Relaxed point defects in MgSb2O4 (P42/mbc)

Each is one defect in a periodic cell, named by the atoms that it adds and removes. Nearby atoms may have rearranged, and its site needn't be the most stable one. Unless it was free, the lattice is the bulk crystal's, which may come from another functional.

Mg in place of one O atom (Mg9O31Sb16, charge -2), loosely relaxed in r2SCAN:
56
Lattice="0 8.5051 -5.9575 8.5051 0 -5.9575 -8.5051 0 -5.9575" pbc="T T T"
Sb 1.334 7.056 -14.856
O -3.164 7.632 -14.892
Mg -0.028 4.221 -13.434
O -1.573 5.723 -13.411
O 2.723 6.953 -13.415
O -0.903 3.152 -11.939
O 0.789 5.438 -11.908
Sb 2.723 5.607 -11.925
Sb -1.508 7.135 -11.91
Sb 7.037 7.17 -11.929
O -3.436 7.384 -11.895
O 5.117 7.434 -11.949
Sb -2.833 2.917 -11.791
O -2.69 1.423 -10.453
O -5.9 6.956 -10.458
Mg -4.478 8.379 -10.458
O 1.442 2.783 -10.449
Mg -0.066 4.261 -10.447
O -1.559 5.795 -10.424
O 6.95 5.762 -10.435
O 2.792 6.909 -10.371
Mg 6.02 2.112 -9.153
O 3.029 0.851 -8.972
Sb 2.763 2.793 -8.963
Sb -5.564 2.918 -8.971
O -1.209 3.4 -8.965
O 1.069 5.084 -8.954
Sb 5.617 5.734 -8.956
Sb 1.349 6.995 -8.985
O -3.318 7.703 -8.973
O -5.184 1.027 -8.908
Sb -1.378 1.467 -8.922
O -7.463 5.158 -8.942
Sb -2.911 5.81 -8.919
O 1.477 2.824 -7.471
Mg -0.088 4.271 -7.473
O -1.502 5.881 -7.503
O 2.682 7.009 -7.476
Mg -4.247 0.019 -7.441
Mg 4.155 0.074 -7.413
O -2.616 1.34 -7.356
O 5.344 1.804 -7.392
O -6.765 3.013 -7.322
Sb -7.072 1.453 -6.069
O -5.147 1.082 -5.96
Sb -2.872 2.874 -6.01
O -0.911 3.208 -5.996
O 0.733 5.455 -6.005
Sb 2.648 5.62 -6.002
O 3.194 0.977 -5.87
Sb 1.308 1.442 -5.87
O 1.71 3.032 -4.647
Mg 4.223 0.006 -4.466
Mg -0.034 4.241 -4.489
Sb -0.086 0.956 -3.052
O -0.857 3.135 -3.013

Mg in place of one O atom (Mg9O31Sb16, charge -4), loosely relaxed in r2SCAN:
56
Lattice="0 8.5051 -5.9575 8.5051 0 -5.9575 -8.5051 0 -5.9575" pbc="T T T"
Sb 1.204 7.023 -14.877
O -3.251 7.526 -14.893
Mg -0.068 4.189 -13.435
O -1.573 5.708 -13.43
O 2.592 7.138 -13.442
Mg -4.266 8.504 -13.411
Sb 2.762 5.665 -11.95
O -0.905 3.174 -11.903
O 0.826 5.398 -11.915
Sb -1.522 7.122 -11.943
Sb 6.984 7.151 -11.907
O -3.454 7.389 -11.88
O 5.047 7.352 -11.931
Sb -2.829 2.826 -11.817
Mg -0.047 4.253 -10.457
O -2.697 1.417 -10.352
O 1.434 2.724 -10.392
O -1.559 5.79 -10.443
O 6.984 5.765 -10.415
O 2.727 6.978 -10.406
O -6.023 7.132 -10.438
Mg -4.471 8.434 -10.448
Mg 4.219 8.498 -10.412
Mg 5.775 2.027 -9.064
O 3.759 1.403 -9.026
Sb -5.605 2.895 -8.961
Sb 2.86 3.25 -8.969
O -1.221 3.442 -8.957
O 1.05 5.104 -8.963
Sb 5.529 5.609 -8.963
Sb 1.322 7.037 -8.972
O -3.395 7.594 -8.963
O -5.227 1 -8.923
Sb -1.345 1.502 -8.878
O -7.455 5.092 -8.943
Sb -2.904 5.721 -8.927
O 1.436 2.723 -7.599
Mg -0.065 4.26 -7.468
O -1.505 5.866 -7.489
O 2.664 7.024 -7.475
Mg 4.211 0.092 -7.418
O -2.628 1.316 -7.38
O -6.831 2.966 -7.334
O 5.738 1.455 -7.194
O -5.171 1.071 -5.988
Sb -7.095 1.455 -6.017
Sb -2.887 2.862 -5.968
O -0.908 3.197 -6.018
O 0.818 5.38 -6.02
Sb 2.749 5.598 -6.01
O 3.281 1.052 -5.901
Sb 1.365 1.452 -5.949
O 1.702 3.007 -4.674
Mg -0.056 4.211 -4.502
Sb -0.199 0.951 -3.101
O -1.006 3.101 -3.03

Mg in place of one O atom (Mg9O31Sb16, charge +3, atomic moments summing to 0.5 μB), loosely relaxed in r2SCAN:
56
Lattice="0 8.5051 -5.9575 8.5051 0 -5.9575 -8.5051 0 -5.9575" pbc="T T T"
O -3.093 7.634 -14.967
Sb 1.237 6.978 -14.924
O -1.458 5.792 -13.456
O 2.643 7.153 -13.484
Mg -4.224 8.464 -13.483
Mg -0.008 4.374 -13.417
O -0.96 2.951 -12.128
Sb 2.806 5.716 -12.059
O -3.388 7.349 -11.979
O 5.068 7.319 -12.025
O 0.875 5.383 -11.947
Sb 6.989 6.965 -11.883
Sb -1.461 7.109 -11.919
O 1.542 2.817 -10.469
Mg -0.022 4.24 -10.494
O 6.83 5.522 -10.472
O -1.517 5.698 -10.501
O 2.815 6.928 -10.467
O -5.927 7.089 -10.472
Mg -4.33 8.338 -10.509
Mg 4.267 8.437 -10.481
O -2.754 1.417 -10.428
Mg 5.486 2.282 -9.248
O 3.687 1.361 -9.15
O -3.119 7.696 -9.067
Sb -1.359 1.446 -8.984
O -1.132 3.368 -9.034
O -7.417 5.045 -8.979
O 1.199 5.01 -8.967
Sb -2.853 5.758 -8.995
Sb 1.426 6.98 -9.025
Sb -5.691 2.691 -8.907
Sb 2.733 3.192 -8.941
Sb 5.61 5.738 -8.888
Mg 4.303 0.026 -7.539
O -2.722 1.449 -7.523
O 1.488 2.72 -7.493
Mg -0.05 4.242 -7.503
O -1.477 5.785 -7.54
O 2.696 6.995 -7.472
O 5.746 1.554 -7.405
O -7.143 2.57 -7.44
Sb -2.778 2.916 -6.178
O -0.852 3.065 -6.059
O -4.958 1.141 -6.013
O 3.542 1.269 -6
Sb 1.562 1.405 -5.98
O 0.738 5.375 -5.966
Sb 2.649 5.667 -5.96
Sb -6.842 1.302 -5.782
Sb 5.418 2.766 -5.835
O 1.55 2.749 -4.502
Mg -0.048 4.107 -4.509
O 3.072 0.774 -3.044
O -1.135 3.027 -2.995
Sb -0.708 1.567 -1.731

Mg in place of one O atom (Mg9O31Sb16, charge -1, atomic moments summing to 0.5 μB), loosely relaxed in r2SCAN:
56
Lattice="0 8.5051 -5.9575 8.5051 0 -5.9575 -8.5051 0 -5.9575" pbc="T T T"
Sb 1.343 7.022 -14.852
O -3.145 7.664 -14.901
Mg -0.005 4.218 -13.413
O -1.558 5.723 -13.413
O 2.749 6.951 -13.427
O 5.137 7.442 -11.953
O -0.877 3.137 -11.92
O 0.821 5.429 -11.919
Sb 2.754 5.602 -11.942
Sb -1.495 7.136 -11.915
Sb 7.051 7.156 -11.9
O -3.423 7.378 -11.902
Sb -2.815 2.938 -11.819
Mg -4.447 8.381 -10.454
O -2.764 1.486 -10.423
O 1.459 2.789 -10.446
Mg -0.047 4.269 -10.441
O 6.924 5.724 -10.437
O -1.517 5.812 -10.417
O 2.83 6.9 -10.388
O -5.879 6.959 -10.442
Mg 5.812 2.412 -9.203
O 3.078 0.881 -8.976
Sb -5.571 2.837 -8.965
O -1.196 3.42 -8.961
Sb 1.418 6.972 -8.977
O -3.257 7.702 -8.985
Sb -1.41 1.489 -8.933
Sb 2.747 2.806 -8.947
O -7.451 5.121 -8.948
O 1.118 5.064 -8.941
Sb -2.88 5.803 -8.921
Sb 5.609 5.766 -8.937
O 1.441 2.772 -7.455
Mg -0.079 4.28 -7.469
O -1.451 5.916 -7.517
O 2.732 6.969 -7.46
Mg -4.258 0.012 -7.438
Mg 4.214 0.084 -7.438
O -2.676 1.388 -7.389
O 5.429 1.797 -7.421
O -6.801 2.938 -7.36
Sb -2.891 2.965 -6.089
O -5.14 1.081 -5.959
Sb -7.064 1.434 -6.029
O -0.922 3.207 -6.005
O 0.764 5.422 -5.979
Sb 2.681 5.612 -5.968
O 3.228 1.015 -5.908
Sb 1.339 1.418 -5.922
Mg 4.22 0.006 -4.486
O 1.601 2.879 -4.543
Mg -0.038 4.22 -4.49
O 3.153 0.909 -2.961
Sb -0.326 1.038 -2.974
O -0.895 3.11 -2.988

Mg in place of one O atom (Mg9O31Sb16, charge -3, atomic moments summing to 0.4 μB), loosely relaxed in r2SCAN:
56
Lattice="0 8.5051 -5.9575 8.5051 0 -5.9575 -8.5051 0 -5.9575" pbc="T T T"
Sb 1.184 7.02 -14.869
O -3.206 7.576 -14.888
Mg -0.068 4.179 -13.436
O -1.569 5.713 -13.426
O 2.579 7.13 -13.436
Sb 2.741 5.684 -11.974
O -0.873 3.148 -11.9
O 0.811 5.412 -11.924
Sb -1.525 7.126 -11.918
Sb 6.989 7.17 -11.934
O -3.458 7.386 -11.883
O 5.05 7.351 -11.929
Sb -2.799 2.812 -11.818
Mg -0.051 4.259 -10.456
Mg -4.467 8.423 -10.453
O -2.699 1.428 -10.352
O 1.449 2.733 -10.405
O -1.569 5.776 -10.441
O 6.988 5.778 -10.426
O 2.75 6.956 -10.401
O -6.024 7.113 -10.442
Mg 4.223 8.502 -10.412
Mg 5.77 2.013 -9.078
O 3.731 1.36 -9.03
Sb -5.586 2.889 -8.964
Sb 2.82 3.173 -8.986
O -1.208 3.435 -8.954
O 1.063 5.096 -8.964
Sb 5.586 5.67 -8.971
Sb 1.327 7.029 -8.984
O -3.409 7.576 -8.961
O -5.232 0.992 -8.92
Sb -1.353 1.499 -8.871
O -7.47 5.103 -8.944
Sb -2.91 5.706 -8.922
O 1.474 2.759 -7.563
Mg -4.263 0.005 -7.45
Mg -0.066 4.271 -7.467
O -1.504 5.87 -7.5
O 2.671 7.009 -7.48
Mg 4.213 0.082 -7.413
O -2.635 1.333 -7.362
O -6.821 2.97 -7.348
O 5.735 1.452 -7.206
O -5.184 1.061 -5.987
Sb -7.104 1.449 -6.049
Sb -2.872 2.869 -5.98
O -0.898 3.192 -6.022
O 0.781 5.412 -6.003
Sb 2.694 5.661 -5.963
O 3.279 1.049 -5.896
Sb 1.365 1.446 -5.918
O 1.699 3.01 -4.654
Mg -0.065 4.201 -4.498
Sb -0.201 0.95 -3.123
O -1.015 3.098 -3.029

Sb in place of one O atom (Mg8O31Sb17, charge +1), relaxed in r2SCAN:
56
Lattice="0 8.5051 -5.9575 8.5051 0 -5.9575 -8.5051 0 -5.9575" pbc="T T T"
O -3.063 7.771 -14.907
Sb 1.374 6.944 -14.83
Mg -0.025 4.196 -13.403
O -1.591 5.688 -13.405
O 2.801 6.885 -13.419
Mg 4.188 8.449 -13.348
O 0.844 5.413 -11.955
Sb -1.439 7.121 -11.999
O -0.838 3.125 -11.863
O 5.049 7.319 -11.853
O -3.353 7.44 -11.865
Sb 2.77 5.638 -11.835
Sb 6.979 7.135 -11.824
O -2.889 1.672 -10.408
O 1.554 2.811 -10.38
Mg 0.019 4.319 -10.434
O 6.93 5.721 -10.387
O -1.407 5.875 -10.424
O -5.782 6.949 -10.366
O 2.717 7.048 -10.394
Mg -4.399 8.402 -10.409
Sb 5.457 2.786 -9.918
Sb -1.368 1.537 -9.105
Sb -2.771 5.778 -8.975
O -3.046 7.773 -8.957
O 3.137 0.865 -8.901
Sb -5.687 2.824 -8.94
O -1.19 3.493 -8.939
O -7.445 5.036 -8.945
O 1.164 5.119 -8.93
Sb 5.557 5.851 -8.921
Sb 1.456 7.042 -8.834
Sb 2.663 2.765 -8.691
O -2.566 1.46 -7.507
Mg 0.041 4.324 -7.465
O -1.431 5.933 -7.498
Mg -4.182 0.09 -7.411
O 1.14 2.44 -7.437
O -6.981 2.776 -7.403
O 2.872 6.97 -7.414
O 6.003 1.137 -7.185
Sb -2.766 3.274 -6.668
Sb 5.767 2.796 -6.083
O -0.928 3.364 -6.057
O 3.302 1.108 -5.979
O 0.915 5.384 -5.97
O -5.029 1.188 -5.885
Sb -6.965 1.452 -5.9
Sb 2.824 5.622 -5.921
Sb 1.374 1.288 -5.821
O 1.462 2.749 -4.464
Mg -0.027 4.236 -4.509
Mg 4.209 0.067 -4.448
O -1.191 3.141 -3.04
Sb -1.448 0.881 -2.914
O 3.117 0.901 -2.925

Sb in place of one O atom (Mg8O31Sb17, charge +3), loosely relaxed in r2SCAN:
56
Lattice="0 8.5051 -5.9575 8.5051 0 -5.9575 -8.5051 0 -5.9575" pbc="T T T"
O -2.966 7.828 -14.875
Sb 1.431 6.952 -14.79
Mg -0.004 4.236 -13.357
O -1.538 5.739 -13.386
O 2.889 6.907 -13.419
Sb -1.423 7.148 -11.961
Sb -2.78 2.898 -11.869
O 0.901 5.425 -11.933
Sb 2.837 5.611 -11.871
Sb 7.015 7.05 -11.931
O 5.112 7.37 -11.871
Sb 1.485 1.407 -11.848
O -0.868 3.162 -11.834
O -3.351 7.413 -11.8
O -2.823 1.529 -10.411
O 1.461 2.759 -10.356
Mg 0.053 4.311 -10.442
O 7.025 5.793 -10.363
O -1.37 5.879 -10.393
O -5.783 6.958 -10.377
O 2.83 6.958 -10.373
Mg -4.416 8.457 -10.407
Sb -1.468 1.102 -9.055
Sb -2.862 5.956 -9.105
Sb -5.786 2.725 -8.953
O 7.304 3.288 -8.951
O 3.144 0.886 -8.896
O -7.363 5.032 -8.902
O 1.154 5.082 -8.92
Sb 5.636 5.872 -8.909
Sb 1.481 7.019 -8.904
O -2.96 7.904 -8.923
Sb 2.742 2.793 -8.824
O -1.299 3.257 -8.689
O -2.677 1.39 -7.497
Mg 0.097 4.288 -7.458
O -1.633 5.652 -7.475
Mg -4.269 0.045 -7.367
Mg 4.219 0.042 -7.371
O -7.051 2.722 -7.408
O 1.339 2.665 -7.386
O 2.825 6.953 -7.411
O 5.755 1.488 -7.336
Sb -2.737 3.364 -7.309
O 0.822 5.362 -5.953
O 3.334 1.141 -5.918
O -5.083 1.179 -5.884
Sb 1.415 1.299 -5.919
Sb 2.763 5.613 -5.917
O -1.309 3.245 -5.841
Mg 4.206 0.03 -4.455
O 1.322 2.657 -4.443
Mg 0.042 4.307 -4.431
Sb -2.659 2.865 -4.321
O 3.055 0.805 -2.933
Sb -1.335 1.043 -2.696

Sb in place of one O atom (Mg8O31Sb17, charge +5), loosely relaxed in r2SCAN:
56
Lattice="0 8.5051 -5.9575 8.5051 0 -5.9575 -8.5051 0 -5.9575" pbc="T T T"
O -2.987 7.736 -15.021
Sb 1.25 6.915 -14.91
O -1.456 5.793 -13.461
O 2.632 7.132 -13.45
Mg -4.216 8.493 -13.472
Mg -0.035 4.385 -13.344
O 5.1 7.381 -12.072
O -1.053 2.985 -12.029
Sb 2.755 5.695 -12.014
Sb -1.427 7.123 -11.957
O -3.373 7.284 -12.011
O 0.816 5.418 -11.88
Sb 7.007 7.002 -11.783
Sb 1.719 1.334 -11.607
Mg -4.408 8.217 -10.629
Mg 4.219 8.463 -10.489
O -2.886 1.498 -10.444
O 1.499 2.886 -10.393
Mg -0.074 4.284 -10.413
O 6.797 5.521 -10.433
O -1.494 5.78 -10.423
O 2.83 6.936 -10.435
O -5.849 6.951 -10.397
O -2.98 8.127 -9.183
Sb -1.432 1.224 -9.119
O 3.535 1.32 -9.073
Sb -2.792 6.064 -8.963
Sb 1.455 7.059 -8.988
Sb -5.776 2.687 -8.877
Sb 2.715 3.337 -8.901
O -7.429 4.987 -8.906
O 1.202 5.039 -8.918
Sb 5.583 5.8 -8.867
O -1.368 3.3 -8.728
Mg 4.159 0.063 -7.457
O -2.607 1.296 -7.531
O 5.655 1.63 -7.463
Sb 7.844 1.561 -7.472
O -1.43 5.877 -7.521
O 1.5 2.838 -7.44
Mg 0.054 4.325 -7.404
O 2.697 7.032 -7.422
O -7.191 2.538 -7.34
Sb -2.571 3.198 -6.954
O 3.491 1.329 -5.982
Sb 1.496 1.461 -5.987
O -0.898 3.123 -6.016
Sb 2.649 5.628 -5.966
O -4.906 1.175 -5.948
O 0.724 5.436 -5.874
Sb 5.262 2.846 -5.847
O 1.485 2.745 -4.472
Mg -0.097 4.112 -4.451
Sb -2.961 1.826 -3.533
O 3.025 0.766 -3.011
O -1.075 2.909 -2.906

Sb in place of one O atom (Mg8O31Sb17, charge -1), loosely relaxed in r2SCAN:
56
Lattice="0 8.5051 -5.9575 8.5051 0 -5.9575 -8.5051 0 -5.9575" pbc="T T T"
O -2.977 7.749 -14.798
Sb 1.488 6.949 -14.691
O 3.339 6.777 -13.808
Mg -0.11 4.16 -13.505
O -1.671 5.675 -13.363
Sb -2.766 2.833 -11.92
O -0.858 3.143 -11.914
Sb 3.667 5.823 -11.925
Sb 1.014 6.253 -11.913
Sb -1.736 7.094 -11.911
O -3.68 7.244 -11.916
O 5.135 7.37 -11.918
O -1.678 5.666 -10.468
O -5.897 7.098 -10.48
O -2.696 1.477 -10.447
O 1.426 2.713 -10.408
O 6.923 5.707 -10.405
Mg -0.111 4.158 -10.323
O 3.348 6.761 -10.027
Sb 1.497 6.941 -9.138
Sb 2.803 2.856 -8.957
O 7.332 3.3 -8.991
O -7.385 5.027 -8.993
O -2.977 7.746 -9.036
O 3.169 0.947 -8.919
Sb -1.413 1.365 -8.893
Sb -5.705 2.844 -8.91
O -1.173 3.298 -8.877
O 1.12 5.022 -8.879
Sb -2.976 5.796 -8.939
Sb 5.529 5.799 -8.932
Mg 4.325 0.07 -7.509
O -7.09 2.7 -7.468
O -1.576 5.709 -7.473
Mg -4.351 0.015 -7.442
O -2.762 1.443 -7.415
O 5.821 1.469 -7.428
O 1.526 2.767 -7.42
Mg -0.048 4.216 -7.438
O 2.617 7.087 -7.393
O 3.353 0.992 -5.96
O -5.147 1.194 -5.961
Sb -7.076 1.38 -5.954
Sb 1.444 1.388 -5.959
Sb -2.775 2.808 -5.959
O -0.854 3.084 -5.957
O 0.616 5.526 -5.956
Sb 2.634 5.761 -5.953
Sb -1.289 6.957 -5.958
Mg -4.352 0.019 -4.476
O -2.763 1.447 -4.501
O 1.524 2.764 -4.491
Mg -0.05 4.218 -4.475
Mg 4.323 0.065 -4.411
O 3.163 0.935 -3
Sb -1.408 1.367 -3.031

Sb in place of one O atom (Mg8O31Sb17, charge -3), loosely relaxed in r2SCAN:
56
Lattice="0 8.5051 -5.9575 8.5051 0 -5.9575 -8.5051 0 -5.9575" pbc="T T T"
O -2.948 7.761 -14.852
Sb 1.447 6.966 -14.672
O 3.306 6.9 -14.071
Mg -0.122 4.167 -13.513
O -1.676 5.615 -13.378
Sb -2.764 2.864 -11.922
O -0.85 3.134 -11.915
Sb 4.021 5.466 -11.899
Sb 1.294 6.114 -11.921
Sb -1.701 6.956 -11.904
O -3.66 7.248 -11.913
O 5.131 7.331 -11.915
O -6.068 7.266 -10.56
O -2.73 1.492 -10.463
O -1.684 5.599 -10.451
O 1.444 2.729 -10.404
O 6.952 5.724 -10.377
Mg -0.128 4.162 -10.314
O 3.309 6.882 -9.779
Sb 1.452 6.957 -9.157
Sb 2.811 2.963 -8.952
O 7.35 3.241 -8.986
O -7.384 5.025 -9.042
Sb 5.381 5.8 -9.027
O -2.947 7.76 -8.99
O -5.273 1.054 -8.933
O 3.234 1.069 -8.931
Sb -1.421 1.295 -8.939
Sb -5.695 2.949 -8.929
O -1.151 3.23 -8.876
O 1.112 5.019 -8.84
Sb -3.137 5.799 -8.838
Mg -4.342 0.008 -7.466
Mg 4.283 0.054 -7.496
O -7.057 2.737 -7.47
O -1.555 5.727 -7.496
O -2.686 1.345 -7.396
O 5.796 1.474 -7.407
O 1.519 2.785 -7.402
Mg -0.084 4.205 -7.441
O 2.462 7.236 -7.323
O 3.32 0.98 -5.957
O -5.092 1.217 -5.96
Sb -7.023 1.4 -5.962
Sb 1.42 1.391 -5.968
Sb -2.802 2.749 -5.972
O -0.886 3.097 -5.957
O 0.573 5.516 -5.958
Sb -1.261 6.938 -5.957
Sb 2.575 5.868 -5.948
O -2.71 1.377 -4.514
O 1.5 2.758 -4.503
Mg -0.086 4.203 -4.472
Mg -4.349 0.015 -4.446
Mg 4.279 0.05 -4.421
Sb -1.421 1.305 -2.994

Sb in place of one O atom (Mg8O31Sb17, charge +2, atomic moments summing to 0.6 μB), loosely relaxed in r2SCAN:
56
Lattice="0 8.5051 -5.9575 8.5051 0 -5.9575 -8.5051 0 -5.9575" pbc="T T T"
O -3.005 7.8 -14.908
Sb 1.387 6.939 -14.815
Mg -0.028 4.213 -13.363
O -1.555 5.723 -13.397
O 2.816 6.903 -13.408
Mg 4.195 8.504 -13.33
Sb -1.433 7.124 -11.961
Sb -2.787 2.857 -11.949
O 0.856 5.407 -11.923
Sb -5.692 5.629 -11.866
Sb 6.984 7.09 -11.905
O 5.064 7.333 -11.862
O -0.877 3.142 -11.823
Sb 2.786 5.621 -11.85
O -3.355 7.418 -11.83
O -2.881 1.606 -10.397
O 1.499 2.78 -10.365
Mg 0.014 4.299 -10.407
O -1.416 5.849 -10.399
O 6.999 5.782 -10.379
O -5.774 6.958 -10.357
O 2.753 7.003 -10.384
Mg -4.403 8.438 -10.399
Sb -1.409 1.258 -9.127
O 7.251 3.233 -8.994
Sb -2.862 5.893 -9.046
O 3.147 0.891 -8.89
Sb -5.746 2.772 -8.937
O -7.416 5.024 -8.914
O 1.153 5.093 -8.912
Sb 5.611 5.86 -8.924
Sb 1.463 7.026 -8.859
O -3.021 7.851 -8.938
Sb 2.742 2.796 -8.792
O -1.251 3.301 -8.749
O -2.561 1.362 -7.517
O -1.567 5.756 -7.488
Mg -4.21 0.065 -7.387
O 1.329 2.629 -7.391
O -7.039 2.734 -7.403
Mg 0.122 4.293 -7.414
O 2.856 6.961 -7.415
O 5.874 1.304 -7.234
Sb -2.618 3.315 -7.107
O -1.001 3.323 -5.988
O 3.322 1.127 -5.932
O -5.053 1.186 -5.879
Sb 1.396 1.312 -5.888
Sb -6.991 1.418 -5.893
O 0.889 5.41 -5.942
Mg -0.004 4.269 -4.479
Mg 4.193 0.039 -4.445
O 1.379 2.687 -4.435
Sb -2.933 2.854 -4.254
O 3.087 0.851 -2.913
Sb -1.409 1.057 -2.819

Sb in place of one O atom (Mg8O31Sb17, charge +4, atomic moments summing to 0.5 μB), loosely relaxed in r2SCAN:
56
Lattice="0 8.5051 -5.9575 8.5051 0 -5.9575 -8.5051 0 -5.9575" pbc="T T T"
O -2.999 7.772 -15.004
Sb 1.276 6.987 -14.903
Mg -0.029 4.425 -13.362
O -1.459 5.846 -13.433
O 2.624 7.164 -13.418
Mg -4.228 8.503 -13.442
O -1.03 2.946 -12.072
Sb 2.757 5.709 -12.007
O -3.418 7.31 -11.962
O 5.067 7.376 -12.005
O 0.823 5.398 -11.862
Sb 6.973 6.979 -11.89
Sb -1.485 7.098 -11.846
Sb 1.7 1.323 -11.649
O -2.875 1.501 -10.461
O -1.597 5.629 -10.454
Mg -4.311 8.344 -10.499
Mg 4.211 8.478 -10.488
O 1.497 2.849 -10.392
Mg -0.072 4.246 -10.416
O 6.874 5.614 -10.408
O 2.803 6.941 -10.421
O -5.858 7.071 -10.42
Sb 5.562 2.328 -9.601
Sb -1.443 1.164 -9.118
O 3.556 1.317 -9.109
Sb -2.947 5.787 -8.98
Sb 1.417 7.009 -8.98
O -3.13 7.707 -9.018
Sb -5.742 2.716 -8.861
Sb 2.709 3.215 -8.864
O 1.14 5.028 -8.918
O -7.387 5.059 -8.905
Sb 5.61 5.837 -8.874
O -1.346 3.229 -8.711
O 5.681 1.706 -7.57
Mg 4.256 0.046 -7.523
O -2.575 1.262 -7.501
O -1.576 5.672 -7.473
O 2.709 7.031 -7.453
O -7.189 2.559 -7.37
O 1.427 2.724 -7.448
Mg 0.061 4.286 -7.392
Sb -2.556 3.181 -6.955
O -4.923 1.197 -5.96
O 3.519 1.315 -6.023
O -0.907 3.14 -5.961
Sb 1.529 1.421 -5.937
Sb 5.314 2.845 -5.885
O 0.785 5.43 -5.913
Sb 2.709 5.697 -5.943
O 1.54 2.784 -4.478
Mg -0.02 4.186 -4.465
O 3.054 0.802 -3.015
O -1.015 3.096 -2.913
Sb -0.679 1.586 -1.655

Sb in place of one Mg atom (Mg7O32Sb17, charge +3), loosely relaxed in r2SCAN:
56
Lattice="0 8.5051 -5.9575 8.5051 0 -5.9575 -8.5051 0 -5.9575" pbc="T T T"
Sb 1.384 6.994 -14.912
O -2.994 7.777 -14.89
Mg 0 4.25 -13.471
O -1.385 5.865 -13.417
O 2.697 7.036 -13.377
Mg -4.249 8.503 -13.387
Mg 4.255 8.503 -13.423
Sb 6.955 7.038 -11.969
O -0.909 3.239 -11.851
O 0.914 5.266 -11.851
Sb 2.971 5.733 -11.919
Sb -1.461 7.184 -11.916
O 4.986 7.25 -11.916
O -3.369 7.371 -11.915
O -2.766 1.49 -10.427
O 1.467 2.791 -10.425
Sb 0.004 4.253 -10.427
O -1.457 5.717 -10.428
O 7.008 5.767 -10.429
O -5.756 7.008 -10.426
O 2.767 7.021 -10.425
O -1.011 3.342 -9.001
O 1.018 5.161 -9.001
O 3.12 0.879 -8.936
Sb -1.48 1.284 -8.933
Sb -5.714 2.699 -8.882
Sb 2.934 2.788 -8.934
O 7.32 3.444 -8.933
O -7.318 5.063 -8.931
Sb -2.933 5.714 -8.948
Sb 5.722 5.807 -8.9
Sb 1.486 7.217 -8.925
O -3.116 7.624 -8.934
O -2.781 1.557 -7.473
O -7.128 2.627 -7.456
O 2.795 6.938 -7.474
O 5.819 1.462 -7.423
O 1.614 2.864 -7.435
Mg 0.002 4.249 -7.381
O -1.621 5.628 -7.44
O -5.133 1.133 -5.963
O 3.525 1.252 -5.964
Sb 1.556 1.466 -5.995
Sb 5.541 2.77 -5.97
O -0.808 3.068 -5.959
O 0.814 5.437 -5.966
Sb -7.042 1.315 -5.949
Sb -2.739 2.872 -5.939
Sb 2.744 5.633 -5.932
Mg -4.251 0.001 -4.469
Mg 4.255 0.001 -4.468
O -2.755 1.504 -4.47
O 1.518 2.75 -4.464
Mg 0.004 4.255 -4.468
O 3 0.729 -2.976
Sb -1.381 1.513 -3.008
